Relaxed surfaces of TiCuAl2 (P4/mmm)

Miller indices refer to the conventional cell with roughly a = 4.0 Å, c = 3.8 Å. A slab's termination, or an adsorbate's site, needn't be the most stable one. Unless it was free, the lattice is the bulk crystal's, which may come from another functional.

A (111) slab (8 Al, 4 Cu and 4 Ti atoms), relaxed in RPBE:
16
Lattice="5.5134 0 0 2.6305 4.8454 0 0 0 21.4974" pbc="T T F"
Al 4.311 0.881 7.222
Al 2.831 3.368 7.222
Cu 1.475 0.878 7.357
Ti 5.59 3.326 7.554
Ti 2.798 1.665 9.461
Cu 6.956 4.138 9.649
Al 5.561 1.654 9.681
Al 4.107 4.098 9.681
Al 3.088 0.211 11.816
Al 1.659 2.613 11.816
Cu 4.323 2.572 11.849
Ti 0.338 0.201 12.037
Ti 5.689 3.385 13.943
Cu 1.66 0.988 14.14
Al 4.338 0.984 14.276
Al 2.935 3.343 14.276

A (111) slab with CO added as an adsorbate (8 Al, 1 C, 4 Cu, 1 O and 4 Ti atoms), relaxed in RPBE with the first 8 atoms held:
18
Lattice="5.5134 0 0 2.6305 4.8454 0 0 0 21.4974" pbc="T T F"
Al 4.311 0.881 5.972
Al 2.831 3.368 5.972
Cu 1.475 0.878 6.107
Ti 5.59 3.326 6.304
Ti 2.798 1.665 8.211
Al 5.561 1.654 8.431
Al 4.107 4.098 8.431
Cu 6.956 4.138 8.399
Al 3.063 0.205 10.566
Al 1.64 2.595 10.567
Cu 4.3 2.559 10.579
Ti 0.309 0.184 10.802
Ti 5.7 3.393 12.716
Cu 1.651 0.984 12.906
Al 4.336 0.996 13.041
Al 2.943 3.337 13.04
C 5.693 3.372 14.798
O 5.685 3.358 15.962
